Relaxed structures from a DFT study of these cases:
- bulk wurtzite Al0.67Sc0.33N; ordered alloy with zigzag chains of the rarer cation, stress-free
- bulk fcc Pt; stress-free
- a shorted capacitor of wurtzite Al0.67Sc0.33N (0001) between Pt(001) electrodes; 8 cation planes thick, ordered alloy with zigzag chains of the rarer cation, fcc Pt strained to fit the film, abrupt single-domain model

They can include metastable forms, forms that only their symmetry keeps from distorting, and reference structures, such as a clean host or a free molecule. Many lattices were held, and may come from another functional. Learned potentials proposed many of the starting structures, and made any amorphous part.

A periodic stack of film and electrode (48 Al, 72 N, 50 Pt and 24 Sc atoms), relaxed in r2SCAN+rVV10 with its third lattice vector free:
194
Lattice="5.6364 0 0 -2.8182 14.7152 0 1.4827 5.5363 29.5233" pbc="T T T"
Al 2.796 8.222 0.002
N 2.876 1.801 1.84
N 0.059 3.18 1.833
N 2.957 11.717 1.79
N 0.14 12.93 1.772
N 2.629 4.947 1.945
N 0.059 6.718 1.851
N 2.883 8.095 1.877
N 2.674 14.791 2.024
N -0.142 9.834 2.081
Sc 4.704 4.947 2.327
Sc 1.965 9.921 2.315
Sc -0.872 14.707 2.308
Al 4.665 1.732 2.432
Al 1.842 3.273 2.415
Al 1.844 6.622 2.426
Al -0.926 11.54 2.417
Al 1.888 13.106 2.414
Al -0.967 8.163 2.463
N 4.595 1.835 4.309
N 1.777 3.176 4.3
N 1.78 6.721 4.31
N -1.036 8.065 4.333
N -1.022 11.649 4.299
N 1.794 12.988 4.299
N 4.813 4.95 4.484
N 2.033 9.869 4.484
N -0.794 14.755 4.48
Sc 2.739 4.95 4.843
Sc -0.06 9.855 4.782
Sc 2.755 14.773 4.8
Al 2.815 1.726 4.891
Al -0.004 3.281 4.896
Al 0.001 6.617 4.907
Al 2.816 8.176 4.897
Al 2.837 11.545 4.9
Al 0.017 13.084 4.903
N 2.891 1.827 6.778
N 0.074 3.182 6.777
N 0.078 6.718 6.787
N 2.89 8.076 6.783
N 2.907 11.637 6.778
N 0.087 12.983 6.783
N 2.668 4.953 6.993
N -0.142 9.85 6.971
N 2.673 14.77 6.982
Sc 4.753 4.953 7.33
Sc 1.942 9.856 7.301
Sc -0.876 14.762 7.302
Al 4.674 1.738 7.375
Al 1.85 3.272 7.379
Al 1.853 6.634 7.393
Al 4.676 8.169 7.371
Al -0.951 11.531 7.372
Al 1.868 13.08 7.371
N 1.768 3.174 9.249
N 1.786 12.971 9.245
N 4.595 1.844 9.257
N 1.777 6.732 9.27
N 4.599 8.062 9.252
N -1.037 11.63 9.251
N 4.828 4.957 9.508
N 2.019 9.845 9.495
N -0.802 14.763 9.492
Sc 2.723 4.949 9.793
Sc -0.089 9.841 9.766
Al 0.015 13.058 9.849
Sc 2.717 14.765 9.753
Al 5.646 3.27 9.886
Al 0.01 6.647 9.895
Al 2.836 8.149 9.88
Al 2.828 11.542 9.864
Al 0.002 16.474 9.859
N 2.908 11.652 11.744
N 0.099 12.945 11.72
N 0.078 16.596 11.731
N 5.737 3.167 11.765
N 0.1 6.76 11.777
N 2.926 8.032 11.764
N 2.641 4.95 11.949
N -0.172 9.837 11.931
N 2.629 14.765 11.925
Sc -0.872 14.769 12.103
Sc 4.744 4.965 12.208
Sc 1.94 9.832 12.159
Al -0.95 11.523 12.326
Al 1.842 16.462 12.333
Al 1.86 3.288 12.411
Al 1.866 6.62 12.401
Al 4.682 8.171 12.41
Al 1.852 13.075 12.35
N 4.626 11.626 14.204
N -0.772 14.779 14.173
N 1.77 16.573 14.207
N 1.793 3.194 14.345
N 4.831 4.988 14.306
N 1.814 6.713 14.3
N 4.628 8.09 14.339
N 2.033 9.825 14.26
N 1.783 12.969 14.269
Sc 2.814 14.799 14.589
Sc 0.009 9.881 14.732
Al 2.831 11.47 14.719
Al -0.044 13.148 14.739
Al 5.586 3.326 14.803
Sc 2.824 4.97 14.845
Al 0 16.371 14.801
Al 0.02 6.589 14.883
Al 2.809 8.207 14.869
N 2.905 11.4 16.591
N -0.177 13.15 16.621
N 5.446 3.3 16.668
N 2.848 14.877 16.683
N 0.034 16.232 16.704
N 5.707 6.508 16.783
N 2.712 8.226 16.781
N 0.111 10.005 16.947
N 2.883 5.057 17.093
Al 1.998 9.896 17.231
Al 4.653 11.585 17.201
Sc 1.845 13.102 17.242
Al 4.816 4.932 17.344
Al -0.985 14.729 17.275
Al 1.855 16.386 17.255
Sc -1.055 17.882 17.429
Al 1.849 6.666 17.501
Sc 4.69 8.213 17.597
Pt 0.425 10.852 19.155
Pt 3.203 4.565 19.347
Pt 3.236 10.805 19.349
Pt 3.304 13.721 19.523
Pt 0.427 13.793 19.532
Pt 0.478 16.496 19.544
Pt 3.279 16.472 19.542
Pt 6.028 4.487 19.647
Pt 0.48 7.178 19.775
Pt 3.239 7.217 19.773
Pt 1.817 9.138 21.027
Pt 4.654 9.136 21.005
Pt 1.785 12.112 21.204
Pt 4.682 12.116 21.231
Pt -0.971 15.104 21.524
Pt 1.846 15.067 21.501
Pt 1.796 17.812 21.541
Pt 4.612 5.79 21.645
Pt -0.96 17.82 21.565
Pt 1.857 5.764 21.691
Pt 0.413 10.531 22.923
Pt 3.24 10.536 22.94
Pt 3.223 7.678 23.007
Pt 6.032 7.665 22.958
Pt 3.233 13.421 23.143
Pt 0.419 13.474 23.176
Pt 0.43 16.423 23.527
Pt 3.243 16.358 23.479
Pt 6.036 4.436 23.581
Pt 3.244 4.485 23.63
Pt 1.779 9.107 24.826
Pt 4.697 9.109 24.854
Pt 1.777 11.906 24.886
Pt 4.687 11.916 24.894
Pt 1.835 6.323 24.99
Pt 4.657 6.323 24.984
Pt 1.857 14.731 25.139
Pt 4.655 14.742 25.131
Pt 1.85 17.737 25.484
Pt -1.006 17.794 25.497
Pt 3.254 10.493 26.614
Pt 6.048 7.743 26.913
Pt 3.213 7.881 26.936
Pt 3.218 19.612 26.89
Pt 0.465 10.477 27.007
Pt 3.219 13.114 26.992
Pt 0.415 13.222 26.964
Pt 0.428 16.093 27.021
Pt 3.254 5.187 27.061
Pt 3.284 15.854 27.183
N 3.307 18.605 28.793
N 6.024 7.427 28.936
N 3.208 8.609 28.904
N 3.213 12.36 28.944
N 0.496 17.086 28.873
N 0.391 13.553 28.982
N 0.675 10.486 29.133
N 3.518 5.503 29.164
Sc 4.195 10.482 29.243
N 3.522 15.47 29.263
Sc 7.069 5.653 29.352
Sc 1.434 15.316 29.434
Al 4.352 17.155 29.416
Al 1.54 18.559 29.39
Al 4.274 7.207 29.481
Al 1.457 8.828 29.48
Al 1.458 12.14 29.499
